Relaxed point defects in MoSc3N4 (I-43m)

Each is one defect in a periodic cell, named by the atoms that it adds and removes. Nearby atoms may have rearranged, and its site needn't be the most stable one. Unless it was free, the lattice is the bulk crystal's, which may come from another functional.

One interstitial Mo atom (Mo17N64Sc48, charge +3, atomic moments summing to 1 μB), loosely relaxed in r2SCAN:
129
Lattice="-8.8646 -8.8646 0 -8.8646 0 -8.8646 0 -8.8646 -8.8646" pbc="T T T"
Mo -9.822 -9.833 -16.785
Mo -16.745 -16.729 -16.748
Sc -12.191 -12.227 -16.681
Sc -14.436 -14.416 -16.63
Sc -11.906 -10.109 -14.804
N -14.449 -14.441 -14.453
N -12.134 -12.2 -14.471
N -9.889 -9.966 -14.466
Sc -14.42 -16.617 -14.427
Sc -16.631 -14.416 -14.442
Sc -9.928 -12.22 -14.41
Sc -7.723 -9.977 -14.401
N -7.777 -7.765 -14.45
Sc -9.969 -7.73 -14.399
Mo -12.323 -14.294 -14.286
Mo -14.272 -12.337 -14.268
Mo -13.177 -9.227 -13.042
Mo -14.291 -14.304 -12.328
Mo -12.32 -12.354 -12.328
Sc -12.186 -16.616 -12.188
N -12.164 -14.449 -12.16
Sc -9.971 -14.417 -12.173
Sc -16.697 -12.246 -12.191
N -10 -12.221 -12.214
Sc -7.754 -12.185 -12.173
Sc -9.906 -9.982 -12.179
Sc -5.559 -9.955 -12.185
Sc -7.727 -7.733 -12.203
N -5.526 -7.717 -12.218
Sc -9.914 -5.492 -12.181
N -7.722 -5.526 -12.211
N -14.472 -12.232 -12.126
N -12.046 -10.246 -12.058
N -7.767 -9.949 -12.146
N -9.922 -7.751 -12.139
Sc -11.982 -7.408 -12.011
Sc -14.852 -10.195 -11.857
Sc -12.169 -14.419 -9.973
N -9.961 -14.444 -9.96
Sc -7.749 -14.397 -9.988
N -12.209 -12.217 -9.998
Sc -9.983 -12.201 -9.988
Sc -5.568 -12.178 -9.986
N -7.77 -12.144 -9.958
N -9.995 -10.006 -9.999
N -5.589 -9.952 -9.966
Sc -3.345 -9.975 -10.028
N -3.286 -7.761 -9.968
Sc -14.392 -7.731 -9.975
N -7.716 -7.719 -10.013
Sc -5.532 -7.735 -10.006
N -9.958 -5.57 -9.958
Sc -7.756 -5.541 -9.972
N -5.531 -5.531 -10.011
Sc -9.979 -3.312 -9.976
N -7.781 -3.274 -9.959
Mo -9.855 -16.733 -9.851
Sc -14.403 -12.237 -9.914
N -14.474 -9.968 -9.87
Sc -12.176 -9.983 -9.914
N -12.133 -7.747 -9.937
Sc -12.183 -5.494 -9.907
Mo -16.795 -9.818 -9.804
Mo -7.875 -9.835 -9.842
Mo -9.828 -7.881 -9.831
N -3.273 -9.956 -7.909
Mo -9.845 -9.843 -7.879
Mo -7.883 -7.87 -7.892
Sc -9.982 -14.399 -7.753
N -7.777 -14.442 -7.779
Sc -12.165 -12.183 -7.758
Sc -7.748 -12.191 -7.753
N -9.952 -12.143 -7.777
Sc -5.557 -9.983 -7.799
N -12.14 -9.948 -7.766
N -14.448 -7.767 -7.779
N -5.586 -7.758 -7.798
Sc -3.332 -7.721 -7.785
N -7.78 -5.576 -7.78
Sc -9.971 -5.539 -7.756
Sc -5.556 -5.519 -7.793
N -9.954 -3.272 -7.783
Sc -7.755 -3.317 -7.753
N -5.523 -12.204 -7.718
Sc -14.399 -9.978 -7.721
N -7.718 -10.001 -7.72
Sc -12.196 -7.736 -7.734
N -10.006 -7.719 -7.718
N -1.15 -7.718 -7.718
N -12.21 -5.523 -7.723
N -3.345 -5.528 -7.711
N -5.518 -3.34 -7.705
N -7.721 -1.133 -7.716
Sc -5.675 -7.585 -5.697
Sc -9.978 -12.174 -5.577
Sc -12.179 -9.951 -5.564
N -9.955 -9.951 -5.594
Sc -7.783 -9.98 -5.555
N -5.503 -10.043 -5.552
N -7.783 -7.756 -5.586
Sc -7.799 -5.517 -5.559
N -5.597 -5.502 -5.603
N -3.291 -3.272 -5.589
N -7.713 -12.197 -5.524
N -3.393 -7.768 -5.476
N -12.208 -7.713 -5.532
Sc -10.001 -7.736 -5.539
N -10.015 -5.527 -5.531
N -1.159 -5.525 -5.526
N -7.707 -3.335 -5.523
N -5.522 -1.152 -5.52
Mo -3.456 -5.404 -5.416
Mo -5.405 -3.436 -5.409
Mo -5.424 -5.423 -3.46
Mo -3.456 -3.402 -3.472
N -5.479 -7.684 -3.378
N -1.171 -3.33 -3.354
N -3.361 -1.142 -3.362
Sc -10.033 -9.975 -3.346
N -7.925 -9.948 -3.277
N -9.965 -7.761 -3.29
Sc -7.781 -7.72 -3.338
N -7.711 -5.528 -3.347
N -3.274 -5.416 -3.269
N -5.579 -3.274 -3.293
N -7.719 -7.718 -1.15
N -5.527 -5.526 -1.155
N -3.347 -3.328 -1.163
N -1.154 -1.13 -1.154

One interstitial Mo atom (Mo17N64Sc48, charge +1, atomic moments summing to 0.9 μB), loosely relaxed in r2SCAN:
129
Lattice="-8.8646 -8.8646 0 -8.8646 0 -8.8646 0 -8.8646 -8.8646" pbc="T T T"
Mo -16.748 -16.733 -16.755
Mo -9.83 -9.834 -16.782
Sc -12.191 -12.221 -16.675
Sc -14.44 -14.421 -16.63
Sc -11.996 -10.122 -14.785
N -14.453 -14.45 -14.454
N -12.132 -12.212 -14.465
N -9.911 -9.977 -14.48
N -7.785 -7.767 -14.451
Sc -14.429 -16.627 -14.432
Sc -16.633 -14.419 -14.44
Sc -9.938 -12.221 -14.412
Sc -7.741 -9.979 -14.407
Sc -10.007 -7.747 -14.39
Mo -12.328 -14.312 -14.291
Mo -14.261 -12.337 -14.263
Mo -12.928 -9.186 -12.916
Mo -14.293 -14.317 -12.33
Mo -12.314 -12.4 -12.323
Sc -12.191 -16.623 -12.194
N -12.157 -14.474 -12.157
Sc -9.967 -14.43 -12.175
Sc -16.679 -12.223 -12.189
N -9.983 -12.249 -12.216
Sc -7.762 -12.182 -12.179
Sc -9.937 -9.979 -12.188
Sc -5.563 -9.955 -12.191
N -7.771 -9.95 -12.151
Sc -7.736 -7.738 -12.203
N -5.534 -7.725 -12.219
Sc -9.913 -5.48 -12.185
N -7.729 -5.521 -12.214
N -14.463 -12.226 -12.132
N -9.911 -7.74 -12.13
N -11.995 -10.415 -11.97
Sc -14.784 -10.145 -11.99
Sc -11.989 -7.347 -11.996
Sc -12.175 -14.431 -9.963
N -9.959 -14.446 -9.957
Sc -7.747 -14.398 -9.99
N -12.212 -12.251 -9.975
Sc -9.992 -12.2 -9.991
Sc -5.571 -12.168 -9.983
N -7.774 -12.143 -9.956
N -9.993 -10.002 -9.993
N -5.593 -9.953 -9.964
Sc -3.347 -9.972 -10.024
N -3.293 -7.765 -9.969
Sc -14.386 -7.745 -10.012
N -7.716 -7.716 -10.013
Sc -5.535 -7.74 -10.002
N -9.962 -5.562 -9.959
Sc -7.753 -5.537 -9.977
N -5.536 -5.536 -10.014
Sc -9.981 -3.305 -9.98
N -7.784 -3.278 -9.96
Mo -9.853 -16.736 -9.852
Sc -14.404 -12.224 -9.938
N -14.485 -9.976 -9.908
Sc -12.191 -9.973 -9.93
N -12.131 -7.735 -9.916
Sc -12.19 -5.481 -9.904
Mo -16.782 -9.823 -9.822
Mo -7.878 -9.831 -9.836
Mo -9.828 -7.878 -9.828
N -3.284 -9.95 -7.912
Mo -9.842 -9.84 -7.877
Mo -7.882 -7.87 -7.889
N -7.782 -14.441 -7.782
Sc -12.177 -12.179 -7.766
N -9.953 -12.143 -7.777
Sc -5.559 -9.976 -7.776
N -12.148 -9.949 -7.767
N -14.452 -7.77 -7.788
N -5.594 -7.761 -7.794
Sc -3.337 -7.72 -7.769
N -7.781 -5.577 -7.782
Sc -9.972 -5.542 -7.755
Sc -5.557 -5.532 -7.776
N -9.956 -3.277 -7.788
Sc -7.754 -3.319 -7.754
Sc -9.986 -14.402 -7.749
Sc -7.749 -12.189 -7.749
N -5.525 -12.201 -7.711
Sc -14.41 -9.98 -7.74
N -7.718 -10.003 -7.716
Sc -12.201 -7.738 -7.736
N -10.009 -7.718 -7.715
N -1.15 -7.719 -7.717
N -12.215 -5.519 -7.728
N -3.347 -5.524 -7.716
N -5.527 -3.343 -7.713
N -7.725 -1.135 -7.722
Sc -9.978 -12.167 -5.576
Sc -7.775 -9.977 -5.554
Sc -12.19 -9.948 -5.568
N -9.965 -9.95 -5.593
N -7.789 -7.756 -5.591
Sc -5.638 -7.673 -5.642
Sc -7.779 -5.531 -5.561
N -5.595 -5.53 -5.6
N -3.294 -3.261 -5.594
N -7.71 -12.196 -5.525
N -5.496 -9.971 -5.494
N -12.215 -7.722 -5.535
Sc -9.998 -7.742 -5.539
N -3.377 -7.693 -5.529
N -10.014 -5.537 -5.535
N -1.154 -5.519 -5.527
N -7.711 -3.339 -5.53
N -5.533 -1.142 -5.531
Mo -3.465 -5.39 -5.426
Mo -5.412 -3.431 -5.415
Mo -5.432 -5.404 -3.472
Mo -3.464 -3.364 -3.476
N -5.522 -7.673 -3.383
N -1.158 -3.323 -3.356
N -3.357 -1.13 -3.36
Sc -10.024 -9.97 -3.346
N -7.91 -9.951 -3.286
N -9.965 -7.767 -3.293
Sc -7.768 -7.718 -3.341
N -7.716 -5.526 -3.349
N -3.283 -5.366 -3.271
N -5.587 -3.266 -3.295
N -7.717 -7.717 -1.153
N -5.53 -5.517 -1.151
N -3.35 -3.319 -1.153
N -1.155 -1.13 -1.157

One interstitial Mo atom (Mo17N64Sc48, charge -1, atomic moments summing to 2.7 μB), loosely relaxed in r2SCAN:
129
Lattice="-8.8646 -8.8646 0 -8.8646 0 -8.8646 0 -8.8646 -8.8646" pbc="T T T"
Sc -14.405 -14.39 -16.618
Sc -12.207 -12.193 -16.617
Mo -16.608 -16.489 -16.435
Mo -10.107 -9.988 -16.435
Sc -14.424 -16.623 -14.396
Sc -16.648 -14.44 -14.426
N -14.443 -14.45 -14.445
N -12.146 -12.153 -14.445
Sc -9.973 -12.172 -14.395
Sc -12.156 -9.948 -14.426
Sc -9.986 -7.745 -14.423
Mo -12.322 -14.274 -14.274
Mo -14.253 -12.342 -14.304
N -9.974 -9.959 -14.312
Sc -7.757 -9.975 -14.331
N -7.773 -7.757 -14.312
Mo -14.267 -14.318 -12.337
Sc -16.599 -12.349 -12.345
Mo -12.278 -12.328 -12.336
Sc -14.246 -9.996 -12.345
Sc -12.214 -16.616 -12.193
N -12.152 -14.443 -12.157
Sc -9.98 -14.381 -12.192
N -14.401 -12.195 -12.192
N -10.015 -12.198 -12.193
Sc -7.766 -12.171 -12.169
N -12.168 -10.012 -12.211
Sc -9.981 -9.97 -12.182
Sc -5.56 -9.964 -12.169
Sc -12.17 -7.739 -12.167
Sc -7.761 -7.749 -12.182
N -5.532 -7.716 -12.194
Sc -9.992 -5.561 -12.167
N -7.719 -5.563 -12.211
N -7.772 -9.959 -12.095
N -9.975 -7.757 -12.101
Mo -16.093 -10.502 -10.521
Mo -10.143 -16.452 -10.063
Sc -12.172 -14.423 -9.96
N -9.991 -14.335 -9.967
Sc -7.757 -14.343 -9.974
Sc -14.256 -12.339 -9.989
N -12.169 -12.212 -10.007
Sc -9.981 -12.187 -9.968
Sc -5.559 -12.173 -9.966
N -7.771 -12.108 -9.955
N -14.276 -10.008 -10.008
Sc -12.148 -9.964 -9.965
N -9.996 -9.999 -9.993
N -5.622 -9.96 -9.954
Sc -3.388 -9.974 -9.974
Sc -14.444 -7.727 -9.965
N -7.731 -7.735 -9.993
Sc -5.544 -7.75 -9.969
N -3.395 -7.739 -9.967
Sc -7.767 -5.583 -9.965
N -5.518 -5.561 -10.008
Sc -12.181 -5.55 -9.957
N -7.722 -3.455 -10.009
Sc -10.004 -3.287 -9.964
N -12.167 -7.76 -9.946
N -9.971 -5.564 -9.945
Mo -7.907 -9.824 -9.826
Mo -9.858 -7.872 -9.818
Mo -17.318 -9.279 -9.296
Mo -9.866 -9.831 -7.867
Mo -7.9 -7.864 -7.866
N -9.968 -12.119 -7.759
N -12.166 -9.947 -7.76
N -5.611 -7.763 -7.758
N -1.156 -7.712 -7.763
N -7.784 -5.565 -7.76
Sc -9.995 -14.419 -7.733
N -7.762 -14.372 -7.743
Sc -12.171 -12.168 -7.741
Sc -7.757 -12.189 -7.747
N -5.53 -12.203 -7.716
Sc -14.445 -9.97 -7.726
N -7.734 -9.997 -7.736
Sc -5.543 -9.976 -7.747
N -3.359 -9.97 -7.743
N -14.434 -7.741 -7.748
Sc -12.209 -7.735 -7.734
N -10.026 -7.705 -7.702
Sc -3.313 -7.735 -7.733
Sc -5.563 -5.559 -7.741
N -12.214 -5.518 -7.709
Sc -9.996 -5.521 -7.735
N -3.358 -5.509 -7.696
N -9.991 -3.296 -7.747
Sc -7.762 -3.285 -7.726
N -5.533 -3.334 -7.728
N -7.79 -1.076 -7.533
Sc -9.987 -12.168 -5.558
N -7.716 -12.22 -5.564
Sc -12.182 -9.953 -5.551
N -9.971 -9.951 -5.57
Sc -7.764 -9.967 -5.591
N -5.511 -10.015 -5.564
N -7.778 -7.76 -5.569
Sc -5.562 -7.745 -5.557
N -5.59 -5.57 -5.571
Sc -7.778 -5.549 -5.55
N -3.296 -3.277 -5.571
N -12.216 -7.707 -5.52
Sc -9.998 -7.733 -5.527
N -3.354 -7.695 -5.51
N -10.024 -5.516 -5.519
N -1.171 -5.512 -5.51
N -7.716 -3.338 -5.517
N -5.528 -1.15 -5.516
Mo -3.465 -5.401 -5.396
Mo -5.416 -3.45 -5.404
N -7.717 -10.015 -3.472
Mo -5.423 -5.417 -3.448
Mo -3.45 -3.443 -3.448
Sc -10.006 -9.969 -3.295
N -9.978 -7.753 -3.333
Sc -7.762 -7.725 -3.294
N -5.536 -7.73 -3.329
N -3.296 -5.569 -3.274
N -7.718 -5.516 -3.342
N -5.577 -3.29 -3.284
N -1.136 -3.33 -3.329
N -3.35 -1.148 -3.343
N -7.808 -7.524 -1.077
N -5.53 -5.52 -1.145
N -3.346 -3.336 -1.145
N -1.343 -1.058 -1.078

One interstitial Mo atom (Mo17N64Sc48, charge -3, atomic moments summing to 2.8 μB), loosely relaxed in r2SCAN:
129
Lattice="-8.8646 -8.8646 0 -8.8646 0 -8.8646 0 -8.8646 -8.8646" pbc="T T T"
Sc -14.395 -14.413 -16.619
Sc -12.184 -12.203 -16.619
Mo -16.45 -16.545 -16.443
Mo -10.049 -10.145 -16.443
Sc -14.434 -16.648 -14.435
Sc -16.623 -14.411 -14.396
N -14.446 -14.443 -14.444
Sc -9.948 -12.164 -14.433
N -12.152 -12.15 -14.444
Sc -12.186 -9.974 -14.394
Sc -7.746 -9.984 -14.439
Mo -12.341 -14.255 -14.297
Mo -14.271 -12.324 -14.277
N -9.967 -9.983 -14.32
Sc -9.967 -7.764 -14.344
N -7.749 -7.763 -14.32
Sc -12.339 -16.608 -12.333
Mo -14.309 -14.269 -12.336
Sc -9.988 -14.258 -12.33
Mo -12.327 -12.286 -12.335
N -12.188 -14.407 -12.185
Sc -16.615 -12.2 -12.175
N -14.438 -12.158 -12.157
N -10.008 -12.17 -12.213
Sc -7.742 -12.17 -12.17
Sc -14.398 -9.981 -12.173
N -12.196 -10.017 -12.199
Sc -9.973 -9.987 -12.187
Sc -5.562 -9.989 -12.171
Sc -12.169 -7.771 -12.171
Sc -7.745 -7.759 -12.187
N -5.56 -7.723 -12.213
Sc -9.96 -5.562 -12.171
N -7.715 -5.535 -12.2
N -7.759 -9.972 -12.114
N -9.957 -7.775 -12.098
Mo -10.5 -16.098 -10.488
Mo -16.442 -10.154 -10.057
Sc -7.724 -14.438 -9.963
Sc -12.329 -14.266 -9.975
N -9.991 -14.264 -10.01
N -12.211 -12.169 -10.003
Sc -9.967 -12.153 -9.964
Sc -5.552 -12.181 -9.952
N -14.317 -9.976 -9.978
Sc -12.194 -9.985 -9.969
N -10.003 -9.997 -9.998
Sc -3.296 -10.009 -9.964
Sc -14.335 -7.757 -9.972
N -12.1 -7.77 -9.959
Sc -5.58 -7.763 -9.964
N -7.734 -7.728 -9.998
N -3.466 -7.74 -10.007
Sc -12.171 -5.56 -9.959
N -9.961 -5.631 -9.958
Sc -7.747 -5.537 -9.969
N -5.562 -5.519 -10.003
Sc -9.973 -3.394 -9.971
N -7.755 -3.413 -9.977
Sc -14.436 -12.16 -9.949
N -7.761 -12.158 -9.949
N -5.572 -9.97 -9.95
Mo -7.878 -9.852 -9.819
Mo -9.823 -7.907 -9.828
Mo -9.257 -17.336 -9.276
Mo -9.83 -9.863 -7.873
Mo -7.868 -7.9 -7.873
N -9.952 -12.156 -7.762
Sc -14.44 -9.981 -7.754
N -12.115 -9.973 -7.758
N -14.325 -7.763 -7.75
N -5.574 -7.779 -7.762
N -7.758 -5.615 -7.757
Sc -7.75 -3.292 -7.753
Sc -9.96 -14.455 -7.737
N -7.747 -14.386 -7.747
Sc -12.168 -12.167 -7.747
Sc -7.737 -12.208 -7.736
N -5.522 -12.21 -7.711
N -7.71 -10.021 -7.701
Sc -5.524 -9.995 -7.735
N -3.344 -9.985 -7.746
Sc -12.186 -7.759 -7.747
Sc -3.279 -7.77 -7.734
N -9.993 -7.738 -7.731
Sc -5.563 -5.562 -7.746
N -12.198 -5.534 -7.715
Sc -9.972 -5.545 -7.746
N -3.335 -5.531 -7.723
N -9.967 -3.405 -7.749
N -5.515 -3.352 -7.694
N -7.753 -1.114 -7.746
N -1.063 -7.806 -7.523
Sc -9.951 -12.178 -5.552
Sc -12.168 -9.986 -5.561
N -9.954 -9.97 -5.57
Sc -9.966 -7.765 -5.583
N -7.76 -7.778 -5.569
Sc -5.552 -7.78 -5.551
N -12.211 -7.719 -5.558
Sc -7.745 -5.562 -5.561
N -5.571 -5.59 -5.573
N -10.012 -5.52 -5.558
N -3.275 -3.296 -5.574
N -7.709 -12.213 -5.521
Sc -7.733 -9.998 -5.512
N -5.518 -10.022 -5.521
N -3.34 -7.715 -5.515
N -1.152 -5.527 -5.516
N -7.697 -3.351 -5.515
N -5.515 -1.169 -5.515
Mo -3.451 -5.414 -5.404
Mo -5.404 -3.461 -5.401
N -10.008 -7.721 -3.457
Mo -5.412 -5.42 -3.453
Mo -3.446 -3.452 -3.452
N -7.747 -9.984 -3.359
Sc -9.952 -9.998 -3.27
Sc -7.73 -7.777 -3.272
N -5.516 -7.714 -3.344
N -3.286 -5.579 -3.283
N -7.726 -5.534 -3.332
N -1.151 -3.351 -3.344
N -5.572 -3.295 -3.274
N -3.332 -1.139 -3.332
N -5.516 -5.525 -1.151
N -3.341 -3.35 -1.15
N -7.515 -7.789 -1.06
N -1.081 -1.35 -1.06

One interstitial Mo atom (Mo17N64Sc48, charge -5, atomic moments summing to 1 μB), loosely relaxed in r2SCAN:
129
Lattice="-8.8646 -8.8646 0 -8.8646 0 -8.8646 0 -8.8646 -8.8646" pbc="T T T"
Sc -14.397 -14.416 -16.618
Sc -12.18 -12.199 -16.619
Mo -16.441 -16.532 -16.429
Mo -10.064 -10.154 -16.427
Sc -14.443 -16.654 -14.44
Sc -16.626 -14.425 -14.403
N -14.445 -14.443 -14.44
N -12.152 -12.151 -14.44
Sc -9.941 -12.152 -14.44
Sc -12.17 -9.969 -14.403
Sc -7.759 -9.973 -14.448
Mo -12.339 -14.258 -14.291
Mo -14.269 -12.326 -14.271
N -9.971 -9.974 -14.297
Sc -9.968 -7.763 -14.334
N -7.757 -7.76 -14.299
Sc -12.32 -16.621 -12.322
Mo -14.303 -14.27 -12.334
Sc -9.977 -14.275 -12.322
Mo -12.327 -12.292 -12.334
N -12.183 -14.412 -12.179
Sc -16.619 -12.194 -12.173
N -14.438 -12.159 -12.156
N -10.005 -12.174 -12.209
Sc -7.748 -12.168 -12.168
Sc -14.402 -9.977 -12.173
N -12.198 -10.018 -12.194
Sc -9.976 -9.988 -12.189
Sc -5.563 -9.983 -12.169
Sc -12.172 -7.775 -12.169
Sc -7.743 -7.756 -12.189
N -5.557 -7.727 -12.21
Sc -9.956 -5.559 -12.169
N -7.714 -5.534 -12.195
N -7.757 -9.975 -12.112
N -9.96 -7.772 -12.089
Mo -10.487 -16.109 -10.495
Mo -16.439 -10.155 -10.092
Sc -7.736 -14.458 -9.954
Sc -12.317 -14.279 -9.965
N -10 -14.26 -9.994
Sc -14.438 -12.158 -9.952
N -12.21 -12.172 -10.001
Sc -9.965 -12.159 -9.967
N -7.761 -12.156 -9.952
Sc -5.551 -12.179 -9.95
N -14.31 -9.978 -9.981
Sc -12.198 -9.985 -9.971
N -10.005 -10 -9.996
N -5.575 -9.97 -9.952
Sc -3.272 -9.994 -9.953
Sc -14.344 -7.763 -9.968
N -12.099 -7.771 -9.959
Sc -5.572 -7.766 -9.968
N -7.73 -7.726 -9.996
N -3.471 -7.731 -9.992
Sc -12.17 -5.561 -9.958
N -9.96 -5.632 -9.958
Sc -7.747 -5.534 -9.97
N -5.559 -5.52 -10.001
Sc -9.968 -3.386 -9.967
N -7.753 -3.42 -9.982
Mo -7.879 -9.852 -9.824
Mo -9.821 -7.91 -9.836
Mo -9.256 -17.339 -9.247
Mo -9.827 -9.859 -7.876
Mo -7.872 -7.903 -7.877
N -9.952 -12.156 -7.762
Sc -14.452 -9.971 -7.76
N -12.119 -9.973 -7.759
N -14.316 -7.756 -7.758
N -5.575 -7.778 -7.761
N -7.758 -5.612 -7.759
N -9.976 -3.415 -7.757
Sc -7.76 -3.278 -7.76
N -7.765 -1.101 -7.766
Sc -9.954 -14.457 -7.735
N -7.743 -14.368 -7.746
Sc -12.169 -12.164 -7.749
Sc -7.735 -12.212 -7.735
N -5.522 -12.211 -7.712
N -7.711 -10.02 -7.707
Sc -5.519 -9.996 -7.734
N -3.364 -9.989 -7.746
Sc -12.188 -7.758 -7.744
Sc -3.275 -7.777 -7.734
N -9.994 -7.737 -7.736
Sc -5.567 -5.562 -7.749
N -12.199 -5.533 -7.717
Sc -9.974 -5.543 -7.744
N -3.336 -5.53 -7.716
N -5.518 -3.349 -7.694
N -1.067 -7.801 -7.506
Sc -9.946 -12.175 -5.551
Sc -12.167 -9.979 -5.562
N -9.955 -9.972 -5.585
Sc -9.965 -7.766 -5.577
N -7.758 -7.776 -5.584
Sc -5.556 -7.785 -5.551
N -12.212 -7.724 -5.561
Sc -7.752 -5.563 -5.562
N -5.574 -5.59 -5.575
N -10.007 -5.519 -5.561
N -3.275 -3.293 -5.575
N -7.712 -12.211 -5.524
Sc -7.733 -9.998 -5.51
N -5.52 -10.02 -5.523
N -3.343 -7.711 -5.514
N -1.155 -5.523 -5.514
N -7.697 -3.348 -5.519
N -5.518 -1.169 -5.519
Mo -3.454 -5.412 -5.403
Mo -5.407 -3.459 -5.403
N -9.994 -7.734 -3.478
Mo -5.412 -5.416 -3.456
Mo -3.45 -3.453 -3.455
N -7.75 -9.982 -3.376
Sc -9.95 -9.991 -3.269
Sc -7.739 -7.781 -3.27
N -5.512 -7.711 -3.347
N -3.285 -5.58 -3.281
N -7.721 -5.531 -3.335
N -1.155 -3.354 -3.346
N -5.575 -3.292 -3.273
N -3.335 -1.145 -3.335
N -5.516 -5.525 -1.153
N -3.341 -3.35 -1.153
N -7.515 -7.807 -1.067
N -1.059 -1.352 -1.066

One interstitial N atom (Mo16N65Sc48, charge +1), loosely relaxed in r2SCAN:
129
Lattice="-8.8646 -8.8646 0 -8.8646 0 -8.8646 0 -8.8646 -8.8646" pbc="T T T"
Mo -16.745 -16.739 -16.743
Mo -9.856 -9.839 -16.741
Sc -14.417 -14.459 -16.642
Sc -12.205 -12.174 -16.606
Sc -14.413 -16.677 -14.414
N -14.425 -14.564 -14.423
Sc -16.643 -14.448 -14.412
N -12.124 -12.228 -14.385
Sc -9.958 -12.158 -14.413
N -9.992 -9.952 -14.438
Sc -7.754 -9.978 -14.39
Sc -12.234 -9.941 -14.412
N -7.782 -7.782 -14.434
Sc -9.991 -7.744 -14.391
Mo -12.266 -14.358 -14.309
Mo -14.238 -12.521 -14.212
Mo -14.31 -14.327 -12.29
Mo -12.285 -12.316 -12.292
Sc -12.165 -16.632 -12.165
N -12.169 -14.433 -12.167
Sc -9.958 -14.406 -12.16
Sc -16.613 -12.173 -12.178
N -10.03 -12.2 -12.196
Sc -7.748 -12.162 -12.162
N -12.209 -10.012 -12.193
Sc -9.994 -9.973 -12.192
Sc -5.541 -9.969 -12.16
Sc -7.745 -7.754 -12.182
Sc -12.173 -7.733 -12.165
N -5.516 -7.722 -12.193
Sc -9.963 -5.538 -12.167
N -7.691 -5.53 -12.192
N -14.406 -12.147 -12.148
N -7.777 -9.951 -12.141
Sc -14.425 -9.911 -12.097
N -9.954 -7.765 -12.135
Sc -12.165 -14.399 -9.954
N -9.954 -14.435 -9.95
Sc -7.738 -14.384 -9.976
N -12.19 -12.193 -10.019
Sc -9.96 -12.178 -9.962
Sc -12.175 -9.973 -9.975
N -9.996 -9.998 -10.006
Sc -3.32 -9.97 -9.974
N -5.579 -9.944 -9.96
N -3.27 -7.751 -9.952
Sc -14.389 -7.726 -9.968
N -7.71 -7.704 -10.009
Sc -5.522 -7.72 -9.988
Sc -12.166 -5.538 -9.962
Sc -7.745 -5.52 -9.978
N -5.516 -5.506 -10.018
Sc -9.982 -3.312 -9.975
N -7.763 -3.266 -9.95
Sc -14.411 -12.167 -9.95
Sc -5.537 -12.177 -9.94
N -7.763 -12.13 -9.945
N -14.436 -9.944 -9.941
N -12.127 -7.762 -9.947
N -9.949 -5.572 -9.947
Mo -9.837 -16.735 -9.833
Mo -16.748 -9.833 -9.831
Mo -7.873 -9.828 -9.842
Mo -9.835 -7.877 -9.832
Mo -9.837 -9.836 -7.882
Mo -7.871 -7.829 -7.887
N -7.774 -14.455 -7.766
N -5.512 -12.345 -7.785
N -9.935 -12.129 -7.764
N -12.125 -9.952 -7.767
Sc -5.543 -9.872 -7.79
N -3.276 -9.92 -7.77
N -14.438 -7.792 -7.769
N -5.578 -7.694 -7.788
N -7.773 -5.556 -7.77
Sc -5.546 -5.507 -7.769
N -9.965 -3.27 -7.762
Sc -9.975 -14.388 -7.735
Sc -12.161 -12.158 -7.749
Sc -7.703 -12.196 -7.723
Sc -14.398 -9.976 -7.736
N -7.72 -9.972 -7.723
Sc -12.169 -7.755 -7.744
N -9.995 -7.709 -7.709
Sc -3.317 -7.714 -7.736
N -1.137 -7.71 -7.711
N -12.187 -5.541 -7.697
Sc -9.979 -5.524 -7.747
N -3.331 -5.494 -7.717
Sc -7.75 -3.303 -7.74
N -5.513 -3.313 -7.722
N -7.721 -1.133 -7.706
N -5.475 -10.705 -5.941
N -9.919 -9.946 -5.577
N -7.791 -7.701 -5.575
N -5.581 -5.446 -5.579
N -3.271 -3.264 -5.567
N -7.719 -12.263 -5.496
Sc -9.941 -12.167 -5.543
Sc -12.153 -9.953 -5.546
Sc -7.711 -9.93 -5.544
N -12.187 -7.73 -5.516
Sc -9.958 -7.741 -5.529
N -3.317 -7.642 -5.515
Sc -5.543 -7.548 -5.519
N -10.024 -5.519 -5.51
Sc -7.783 -5.513 -5.549
N -1.149 -5.517 -5.511
N -7.724 -3.311 -5.513
N -5.521 -1.148 -5.516
Mo -3.434 -5.385 -5.389
Mo -5.397 -3.399 -5.397
N -5.551 -9.5 -5.321
Mo -5.405 -5.388 -3.431
Mo -3.434 -3.416 -3.444
Sc -9.96 -9.971 -3.322
N -7.761 -9.944 -3.273
N -9.944 -7.762 -3.271
Sc -7.739 -7.717 -3.315
N -5.513 -7.634 -3.285
N -7.715 -5.5 -3.33
N -3.278 -5.548 -3.27
N -5.564 -3.266 -3.276
N -1.138 -3.328 -3.331
N -3.327 -1.14 -3.335
N -5.516 -5.523 -1.154
N -7.715 -7.707 -1.133
N -3.328 -3.325 -1.133
N -1.139 -1.127 -1.137
